Relaxed structures: I4/m Ti5Se4(100) on Fm-3m Rh(111)

2 cells of Ti5Se4(100) on 11 of Rh(111), with [001] along [2-31]; the film is strained by +3.8% and −1.8% in the plane and −0.4% along its normal. The learned potential PET-MAD placed the film on the substrate, for up to three pairs of terminations. DFT then relaxed up to 6 Å on each side of the interface, with the rest of the substrate held and the rest of the film rigid, and the same atoms of each slab alone.

The interface (66 Rh, 24 Se and 30 Ti atoms), relaxed in r2SCAN+rVV10:
120
Lattice="-1.3416 6.971 0 -9.3909 -2.3237 0 0 0 40.32" pbc="T T F"
Rh -8.047 -1.55 6.61
Rh -9.389 0.774 6.61
Rh -6.706 0.774 6.61
Rh -4.023 0.774 6.61
Rh -1.339 0.774 6.61
Rh -8.047 3.098 6.61
Rh -5.364 3.098 6.61
Rh -2.681 3.098 6.61
Rh -6.706 5.421 6.61
Rh -4.023 5.421 6.61
Rh -1.339 5.421 6.61
Rh -9.39 -0.777 8.749
Rh -6.707 -0.777 8.749
Rh -4.024 -0.777 8.749
Rh -8.049 1.547 8.749
Rh -5.365 1.547 8.749
Rh -2.682 1.547 8.749
Rh -9.39 3.871 8.749
Rh -6.707 3.871 8.749
Rh -4.024 3.871 8.749
Rh -1.341 3.871 8.749
Rh -2.682 6.194 8.749
Rh -9.385 -2.319 10.912
Rh -8.044 0.005 10.912
Rh -5.36 0.005 10.912
Rh -2.677 0.005 10.912
Rh -9.385 2.328 10.912
Rh -6.702 2.328 10.912
Rh -4.019 2.328 10.912
Rh -1.336 2.328 10.912
Rh -8.044 4.652 10.912
Rh -5.36 4.652 10.912
Rh -2.677 4.652 10.912
Rh -8.051 -1.563 13.087
Rh -9.386 0.769 13.106
Rh -6.722 0.784 13.08
Rh -4.013 0.776 13.088
Rh -1.336 0.768 13.093
Rh -8.053 3.1 13.108
Rh -5.36 3.117 13.085
Rh -2.665 3.104 13.113
Rh -6.701 5.427 13.091
Rh -3.999 5.432 13.095
Rh -1.338 5.42 13.104
Rh -6.717 -0.746 15.214
Rh -5.367 1.573 15.201
Rh -9.397 -0.796 15.254
Rh -3.99 -0.772 15.25
Rh -2.663 1.545 15.263
Rh -8.048 1.566 15.292
Rh -9.388 3.883 15.293
Rh -6.705 3.909 15.261
Rh -4.018 3.917 15.253
Rh -1.341 3.889 15.304
Rh -2.683 6.193 15.365
Rh -5.404 0.088 17.319
Rh -3.958 2.371 17.334
Rh -9.373 -2.297 17.463
Rh -9.396 2.389 17.472
Rh -6.762 2.357 17.49
Rh -1.263 2.381 17.519
Rh -8.109 4.742 17.521
Rh -5.338 4.704 17.488
Rh -8.085 0.057 17.559
Rh -2.611 0.041 17.727
Rh -2.628 4.659 17.87
Se -4.406 -0.571 19.347
Se -5.149 2.718 19.334
Ti -2.474 2.075 19.355
Ti -6.876 0.442 19.481
Ti -7.302 4.109 19.557
Ti -3.797 4.921 19.912
Se -7.531 -1.447 21.117
Se -8.175 2.09 21.058
Ti -4.947 -0.856 21.657
Ti -5.582 2.631 21.684
Se -2.971 3.22 21.973
Se -2.371 -0.301 22.056
Ti -7.08 0.494 22.829
Ti -7.762 3.954 22.848
Ti -3.966 1.237 23.382
Ti -4.636 4.636 23.375
Se -9.398 -0.144 23.786
Se -10.072 3.342 23.786
Se -5.439 -0.985 24.211
Se -6.11 2.509 24.225
Ti -1.441 0.023 24.468
Ti -2.115 3.496 24.465
Ti -7.785 -1.602 25.138
Ti -8.456 1.883 25.138
Se -3.098 1.48 25.8
Se -3.769 4.965 25.8
Ti -0.542 2.052 26.363
Ti -1.212 5.538 26.363
Se -7.377 0.306 26.926
Se -8.048 3.792 26.926
Ti -2.024 -0.096 27.589
Ti -2.695 3.389 27.589
Ti -8.403 -1.728 28.215
Ti -9.074 1.758 28.215
Se -4.346 -0.727 28.531
Se -5.016 2.759 28.531
Se -1.105 1.924 28.964
Se -1.776 5.41 28.964
Ti -6.463 0.616 29.306
Ti -7.133 4.102 29.306
Ti -3.403 1.284 29.933
Ti -4.073 4.769 29.933
Se -7.521 -1.402 30.614
Se -8.191 2.084 30.614
Ti -4.914 -0.86 31.111
Ti -5.585 2.626 31.111
Se -2.355 -0.329 31.752
Se -3.026 3.157 31.752
Ti -6.907 0.543 32.238
Ti -7.578 4.028 32.238
Ti -4.196 1.105 32.848
Ti -4.867 4.59 32.848
Se -5.466 -0.969 33.766
Se -6.137 2.516 33.766

The strained slab of I4/m Ti5Se4(100) alone (24 Se and 30 Ti atoms), relaxed in r2SCAN+rVV10:
54
Lattice="-1.3416 6.971 0 -9.3909 -2.3237 0 0 0 28" pbc="T T F"
Se -4.316 -0.675 6.599
Se -4.983 2.811 6.6
Ti -6.265 0.741 7.48
Ti -6.935 4.222 7.48
Ti -3.528 1.301 8.12
Ti -4.2 4.793 8.12
Se -7.432 -1.311 8.588
Se -8.105 2.174 8.59
Ti -4.869 -0.784 9.223
Ti -5.54 2.702 9.222
Se -2.266 -0.24 9.738
Se -2.937 3.245 9.736
Ti -7.094 0.552 10.411
Ti -7.765 4.038 10.411
Ti -3.983 1.234 11.028
Ti -4.653 4.718 11.028
Se -9.371 -0.086 11.407
Se -10.042 3.399 11.407
Se -5.462 -0.922 11.787
Se -6.134 2.563 11.787
Ti -1.399 0.079 12.147
Ti -2.07 3.564 12.146
Ti -7.77 -1.549 12.774
Ti -8.441 1.937 12.774
Se -3.082 1.534 13.436
Se -3.753 5.019 13.436
Ti -0.526 2.106 13.999
Ti -1.197 5.592 13.999
Se -7.362 0.36 14.562
Se -8.033 3.846 14.562
Ti -2.008 -0.042 15.225
Ti -2.679 3.443 15.225
Ti -8.387 -1.674 15.851
Ti -9.058 1.812 15.851
Se -4.33 -0.673 16.167
Se -5.001 2.812 16.167
Se -1.09 1.978 16.6
Se -1.76 5.463 16.6
Ti -6.447 0.67 16.942
Ti -7.118 4.156 16.942
Ti -3.387 1.337 17.569
Ti -4.058 4.823 17.569
Se -7.505 -1.348 18.25
Se -8.176 2.137 18.25
Ti -4.899 -0.806 18.747
Ti -5.57 2.679 18.747
Se -2.339 -0.275 19.388
Se -3.01 3.211 19.388
Ti -6.891 0.596 19.874
Ti -7.562 4.082 19.874
Ti -4.18 1.159 20.483
Ti -4.851 4.644 20.483
Se -5.451 -0.916 21.402
Se -6.122 2.57 21.402
